Relaxed point defects in Cd3B2O6 (Pnnm)

Each is one defect in a periodic cell, named by the atoms that it adds and removes. Nearby atoms may have rearranged, and its site needn't be the most stable one. Unless it was free, the lattice is the bulk crystal's, which may come from another functional.

F in place of one O atom (B16Cd24FO47, charge +1), loosely relaxed in r2SCAN:
88
Lattice="-5.9947 0 9.0335 -5.9947 0 -9.0335 -5.9947 -9.5772 0" pbc="T T T"
O -7.234 -3.215 -7.869
F -10.55 -6.429 -7.841
Cd -8.882 -4.652 -7.306
Cd -5.958 -2.376 -6.214
Cd -12.095 -7.246 -6.132
O -10.343 -8.707 -5.72
O -7.689 -5.651 -5.69
O -10.323 -3.965 -5.748
O -7.673 -0.847 -5.704
O -10.946 -5.982 -4.562
B -10.576 -4.656 -4.563
B -10.555 -9.401 -4.524
O -13.11 -8.424 -4.453
Cd -9.002 -7.177 -4.527
B -7.432 -4.949 -4.509
O -7.074 -3.624 -4.528
Cd -9.004 -2.418 -4.527
O -4.907 -1.153 -4.518
B -7.454 -0.177 -4.506
O -10.321 -3.967 -3.381
O -10.296 -8.705 -3.347
O -7.681 -5.639 -3.323
O -7.7 -0.903 -3.346
Cd -11.984 -7.184 -2.784
Cd -5.995 -2.376 -2.827
Cd -9.004 -9.571 -1.703
Cd -9.03 -4.782 -1.713
Cd -8.965 -0.041 -1.722
O -13.298 -8.021 -1.159
O -7.286 -8.04 -1.185
O -10.669 -6.332 -1.178
O -7.377 -3.202 -1.235
O -10.675 -1.554 -1.188
O -4.697 -1.564 -1.165
O -4.732 -6.294 -1.13
Cd -6.043 -4.715 -0.197
Cd -11.974 -9.56 0.032
O -16.037 -8.36 -0.031
O -10.044 -8.343 0.013
B -13.563 -7.341 0.025
B -7.504 -7.333 -0.007
B -10.418 -7.019 0.011
O -13.98 -6.021 0.03
O -7.869 -6.008 -0.001
Cd -11.983 -4.807 -0.006
O -10.063 -3.565 0.011
O -4.097 -3.586 0.031
B -13.521 -2.535 -0.018
B -7.574 -2.536 -0.021
B -10.424 -2.239 0
B -4.44 -2.239 0.023
O -7.913 -1.207 0.015
O -1.938 -1.227 -0.014
O -7.283 -3.254 1.135
O -13.31 -8.034 1.205
O -7.212 -8.022 1.172
O -10.674 -6.322 1.188
O -10.664 -1.525 1.173
O -4.662 -1.542 1.204
Cd -8.982 -9.556 1.707
Cd -8.988 -4.776 1.705
Cd -8.976 -0.022 1.733
Cd -11.977 -7.185 2.808
Cd -6.015 -2.403 2.8
O -7.713 -5.66 3.347
O -7.691 -0.88 3.344
O -10.289 -8.713 3.353
O -10.295 -3.936 3.362
B -10.553 -9.419 4.525
O -13.085 -8.422 4.501
O -10.941 -5.948 4.541
B -7.442 -4.96 4.523
B -10.564 -4.625 4.54
O -7.072 -3.639 4.512
Cd -8.987 -2.406 4.542
O -4.912 -1.17 4.509
B -7.441 -0.174 4.519
Cd -9.029 -7.175 4.575
O -10.328 -8.736 5.725
O -7.681 -5.649 5.713
O -10.32 -3.94 5.733
O -7.682 -0.855 5.711
Cd -12.025 -7.213 6.2
Cd -5.982 -2.394 6.204
Cd -8.962 -4.75 7.334
O -7.291 -3.248 7.844
B -10.373 -7.074 8.941
Cd -6.002 -0.032 8.993

F in place of one O atom (B16Cd24FO47, charge -1), relaxed in r2SCAN:
88
Lattice="-5.9947 0 9.0335 -5.9947 0 -9.0335 -5.9947 -9.5772 0" pbc="T T T"
O -7.251 -3.21 -7.877
F -9.852 -6.738 -7.825
Cd -8.92 -4.64 -7.31
Cd -12.056 -6.943 -6.317
Cd -6.003 -2.367 -6.212
O -10.314 -8.705 -5.745
O -7.67 -5.616 -5.724
O -7.698 -0.843 -5.725
O -10.23 -3.884 -5.628
B -10.557 -9.394 -4.561
O -13.05 -8.382 -4.581
Cd -9.003 -7.175 -4.589
B -7.403 -0.132 -4.565
O -10.892 -5.911 -4.477
B -7.432 -4.945 -4.525
B -10.514 -4.594 -4.455
O -7.077 -3.617 -4.497
Cd -8.982 -2.352 -4.466
O -4.927 -1.147 -4.535
O -10.298 -8.706 -3.375
O -7.693 -5.66 -3.365
O -7.615 -0.833 -3.368
O -10.285 -3.902 -3.269
Cd -11.974 -7.182 -2.833
Cd -5.999 -2.449 -2.762
Cd -8.965 -0.095 -1.759
Cd -9.015 -9.563 -1.726
Cd -8.914 -4.796 -1.685
O -13.287 -8.057 -1.219
O -7.304 -8.047 -1.201
O -10.658 -6.335 -1.209
O -10.722 -1.552 -1.183
O -4.667 -1.568 -1.183
O -7.236 -3.316 -1.082
O -16.071 -8.538 -0.139
B -16.199 -7.205 -0.091
O -13.779 -6.001 -0.05
Cd -11.956 -4.758 -0.134
O -7.912 -1.235 -0.052
O -10.1 -8.361 -0.022
B -7.614 -7.365 -0.018
B -13.466 -7.337 -0.039
B -10.432 -7.021 -0.021
O -8.057 -6.078 -0.017
O -10.071 -3.553 -0.009
O -4.058 -3.575 0.025
B -7.572 -2.577 0.031
B -4.442 -2.26 0.007
B -10.445 -2.232 -0.003
O -1.975 -1.221 -0.007
Cd -6.002 -0.028 -0.04
Cd -0.055 -0.018 0.046
Cd -6.012 -4.939 0.699
O -13.265 -8.047 1.145
O -7.36 -8.072 1.161
O -10.712 -6.334 1.158
O -4.721 -1.561 1.184
O -10.677 -1.54 1.183
O -7.477 -3.168 1.283
Cd -9.042 -9.561 1.703
Cd -9.056 -4.807 1.708
Cd -8.968 -0.022 1.678
Cd -11.996 -7.17 2.799
Cd -6.001 -2.426 2.828
O -10.323 -8.7 3.346
O -10.379 -3.931 3.336
O -7.673 -0.837 3.331
O -7.92 -5.589 3.477
B -10.577 -9.394 4.521
O -13.064 -8.396 4.522
B -10.577 -4.623 4.524
Cd -9.009 -2.382 4.459
O -4.935 -1.144 4.522
B -7.439 -0.142 4.516
Cd -9.005 -7.19 4.613
O -10.952 -5.946 4.555
B -7.512 -4.918 4.616
O -7.087 -3.608 4.564
O -10.317 -8.712 5.714
O -10.278 -3.927 5.693
O -7.707 -0.843 5.688
O -7.652 -5.616 5.809
Cd -6.017 -2.373 6.216
Cd -11.992 -7.134 6.287
Cd -9.033 -4.763 7.379
O -7.338 -3.217 7.832
O -10.633 -6.343 8.017
B -7.566 -2.531 9.014

F in place of one O atom (B16Cd24FO47, charge +1), relaxed in HSE06:
88
Lattice="-5.9947 0 9.0335 -5.9947 0 -9.0335 -5.9947 -9.5772 0" pbc="T T T"
F -10.549 -6.434 -7.852
Cd -8.87 -4.64 -7.296
Cd -5.96 -2.37 -6.206
Cd -12.107 -7.26 -6.11
O -10.336 -8.705 -5.716
O -7.692 -5.651 -5.688
O -10.315 -3.961 -5.747
O -7.682 -0.85 -5.702
O -10.937 -5.971 -4.568
B -10.569 -4.648 -4.565
B -10.551 -9.4 -4.526
O -13.12 -8.435 -4.451
Cd -8.998 -7.176 -4.53
B -7.436 -4.953 -4.51
O -7.083 -3.63 -4.528
Cd -9.005 -2.415 -4.528
O -4.901 -1.148 -4.516
B -7.461 -0.185 -4.506
O -10.293 -8.703 -3.352
O -10.315 -3.961 -3.386
O -7.688 -5.641 -3.328
O -7.706 -0.903 -3.347
Cd -11.987 -7.184 -2.789
Cd -5.994 -2.374 -2.828
Cd -9.007 -9.573 -1.71
Cd -9.027 -4.784 -1.722
Cd -8.964 -0.045 -1.722
O -13.295 -8.022 -1.156
O -7.277 -8.045 -1.176
O -10.673 -6.329 -1.172
O -7.371 -3.203 -1.225
O -10.682 -1.553 -1.185
O -4.701 -1.561 -1.158
O -4.735 -6.294 -1.128
Cd -6.046 -4.709 -0.194
Cd -11.979 -9.566 0.025
O -16.038 -8.36 -0.041
O -10.05 -8.339 0.014
B -13.561 -7.342 0.024
B -7.495 -7.336 -0.004
B -10.42 -7.018 0.01
O -13.971 -6.023 0.032
O -7.855 -6.014 0.002
Cd -11.983 -4.801 -0.008
O -10.07 -3.556 0.009
O -4.104 -3.583 0.032
B -13.517 -2.537 -0.018
B -7.572 -2.536 -0.018
B -10.428 -2.233 0
B -4.445 -2.24 0.023
O -7.911 -1.211 0.013
O -1.929 -1.23 -0.015
O -7.285 -3.254 1.135
O -13.307 -8.034 1.2
O -7.204 -8.024 1.17
O -10.677 -6.321 1.182
O -13.226 -3.213 1.163
O -10.67 -1.523 1.171
O -4.67 -1.54 1.197
Cd -8.985 -9.565 1.715
Cd -8.984 -4.777 1.71
Cd -8.978 -0.028 1.73
Cd -11.98 -7.185 2.817
Cd -6.008 -2.405 2.8
O -7.715 -5.66 3.35
O -7.693 -0.884 3.35
O -10.288 -8.711 3.358
O -10.292 -3.933 3.367
B -10.551 -9.416 4.526
O -13.092 -8.428 4.501
O -10.934 -5.943 4.542
B -7.446 -4.962 4.522
B -10.561 -4.623 4.541
O -7.08 -3.642 4.51
Cd -8.991 -2.405 4.545
O -4.907 -1.165 4.51
B -7.445 -0.177 4.521
Cd -9.027 -7.173 4.575
O -10.324 -8.731 5.719
O -7.686 -5.65 5.708
O -10.315 -3.936 5.729
O -7.686 -0.86 5.706
Cd -12.034 -7.213 6.187
Cd -5.984 -2.396 6.199
Cd -8.955 -4.741 7.326
O -7.286 -3.247 7.848
B -10.374 -7.078 8.934
Cd -5.998 -0.034 9.001

F in place of one O atom (B16Cd24FO47, charge -1), relaxed in HSE06:
88
Lattice="-5.9947 0 9.0335 -5.9947 0 -9.0335 -5.9947 -9.5772 0" pbc="T T T"
F -9.826 -6.741 -7.859
O -7.253 -3.21 -7.873
Cd -8.921 -4.624 -7.299
Cd -12.062 -6.902 -6.329
Cd -6 -2.364 -6.21
O -10.296 -8.708 -5.739
O -7.674 -5.616 -5.719
O -7.702 -0.846 -5.714
O -10.226 -3.877 -5.614
B -10.549 -9.394 -4.561
O -13.065 -8.389 -4.569
Cd -9.006 -7.177 -4.59
B -7.41 -0.137 -4.556
O -10.88 -5.901 -4.462
B -7.436 -4.948 -4.523
O -7.085 -3.623 -4.493
Cd -8.982 -2.351 -4.469
O -4.919 -1.144 -4.535
B -10.508 -4.586 -4.445
O -10.294 -8.708 -3.377
O -7.698 -5.66 -3.366
O -7.623 -0.843 -3.366
O -10.278 -3.893 -3.266
Cd -11.97 -7.184 -2.841
Cd -5.998 -2.456 -2.757
Cd -8.965 -0.097 -1.764
Cd -9.015 -9.565 -1.728
Cd -8.914 -4.8 -1.679
O -13.272 -8.065 -1.215
O -7.303 -8.049 -1.204
O -10.668 -6.337 -1.202
O -4.673 -1.567 -1.176
O -10.727 -1.548 -1.181
O -7.243 -3.311 -1.082
O -16.07 -8.541 -0.154
B -16.185 -7.208 -0.108
O -13.76 -6.01 -0.059
Cd -11.95 -4.759 -0.121
O -7.906 -1.234 -0.056
O -10.108 -8.358 -0.022
B -7.622 -7.375 -0.024
B -13.452 -7.343 -0.042
B -10.432 -7.02 -0.019
O -8.069 -6.093 -0.023
O -4.048 -3.567 0.028
O -10.083 -3.545 -0.009
B -7.575 -2.574 0.03
B -13.556 -2.533 -0.014
B -4.439 -2.258 0.009
B -10.455 -2.227 -0.005
O -1.965 -1.225 -0.006
Cd -5.997 -0.031 -0.033
Cd -0.057 -0.014 0.043
Cd -6.017 -4.944 0.706
O -7.368 -8.083 1.148
O -13.257 -8.05 1.14
O -10.708 -6.336 1.159
O -4.722 -1.562 1.182
O -10.686 -1.534 1.175
O -7.482 -3.161 1.279
Cd -9.037 -9.56 1.705
Cd -9.058 -4.804 1.706
Cd -8.968 -0.028 1.683
Cd -11.993 -7.17 2.8
Cd -6.005 -2.429 2.83
O -10.32 -8.702 3.345
O -10.378 -3.925 3.342
O -7.677 -0.845 3.333
O -7.941 -5.579 3.489
B -10.572 -9.394 4.517
O -13.072 -8.404 4.516
B -10.577 -4.617 4.526
Cd -9.015 -2.379 4.465
O -4.925 -1.142 4.521
B -7.443 -0.147 4.513
Cd -9.007 -7.191 4.6
O -10.95 -5.937 4.556
B -7.526 -4.915 4.623
O -7.099 -3.61 4.572
O -10.31 -8.712 5.703
O -10.28 -3.924 5.693
O -7.709 -0.845 5.683
O -7.662 -5.617 5.809
Cd -6.019 -2.37 6.217
Cd -11.996 -7.14 6.275
Cd -9.032 -4.757 7.382
O -7.327 -3.22 7.843
O -10.616 -6.357 7.992

F in place of one O atom (B16Cd24FO47, atomic moments summing to 0.5 μB), relaxed in HSE06:
88
Lattice="-5.9947 0 9.0335 -5.9947 0 -9.0335 -5.9947 -9.5772 0" pbc="T T T"
F -10.531 -6.448 -7.853
Cd -8.871 -4.639 -7.299
Cd -5.958 -2.369 -6.209
Cd -12.108 -7.255 -6.116
O -10.339 -8.709 -5.715
O -7.687 -5.649 -5.688
O -10.32 -3.961 -5.744
O -7.676 -0.847 -5.704
O -10.94 -5.971 -4.564
B -10.573 -4.648 -4.562
B -10.553 -9.401 -4.524
O -13.116 -8.433 -4.453
Cd -9 -7.175 -4.535
B -7.432 -4.952 -4.51
O -7.078 -3.629 -4.528
Cd -9.005 -2.414 -4.534
O -4.903 -1.149 -4.515
B -7.456 -0.183 -4.508
O -10.294 -8.705 -3.351
O -10.317 -3.961 -3.384
O -7.685 -5.639 -3.33
O -7.704 -0.902 -3.349
Cd -11.985 -7.182 -2.785
Cd -5.995 -2.377 -2.825
Cd -9.006 -9.572 -1.708
Cd -9.028 -4.784 -1.721
Cd -8.963 -0.046 -1.724
O -13.295 -8.024 -1.156
O -7.286 -8.041 -1.178
O -10.669 -6.331 -1.172
O -7.378 -3.199 -1.225
O -10.679 -1.554 -1.185
O -4.699 -1.561 -1.159
O -4.728 -6.303 -1.131
Cd -6.047 -4.712 -0.188
Cd -11.978 -9.564 0.027
O -16.031 -8.368 -0.045
O -10.049 -8.339 0.014
B -13.562 -7.345 0.024
B -7.505 -7.335 -0.004
B -10.417 -7.018 0.011
O -13.973 -6.028 0.031
O -7.868 -6.015 0.003
Cd -11.986 -4.805 -0.01
O -10.07 -3.557 0.011
O -4.097 -3.579 0.033
B -13.519 -2.535 -0.019
B -7.58 -2.533 -0.017
B -10.427 -2.235 0
B -4.44 -2.238 0.024
O -7.915 -1.208 0.014
O -1.931 -1.229 -0.016
O -7.294 -3.248 1.137
O -13.307 -8.035 1.2
O -7.212 -8.024 1.169
O -10.676 -6.323 1.183
O -13.226 -3.211 1.161
O -10.668 -1.525 1.171
O -4.666 -1.539 1.198
Cd -8.985 -9.562 1.713
Cd -8.986 -4.779 1.709
Cd -8.978 -0.025 1.733
Cd -11.98 -7.184 2.813
Cd -6.01 -2.408 2.797
O -10.289 -8.711 3.359
O -7.719 -5.659 3.354
O -10.295 -3.932 3.365
O -7.691 -0.882 3.35
B -10.553 -9.417 4.525
O -13.089 -8.428 4.5
O -10.935 -5.942 4.539
B -7.446 -4.96 4.524
B -10.563 -4.622 4.539
O -7.079 -3.642 4.511
Cd -8.99 -2.404 4.549
O -4.91 -1.165 4.508
B -7.441 -0.176 4.521
Cd -9.03 -7.174 4.583
O -10.327 -8.736 5.72
O -7.682 -5.648 5.71
O -10.317 -3.936 5.726
O -7.682 -0.856 5.707
Cd -12.031 -7.213 6.193
Cd -5.982 -2.394 6.2
Cd -8.959 -4.744 7.331
O -7.287 -3.244 7.846
B -10.364 -7.085 8.932
Cd -5.999 -0.029 8.999
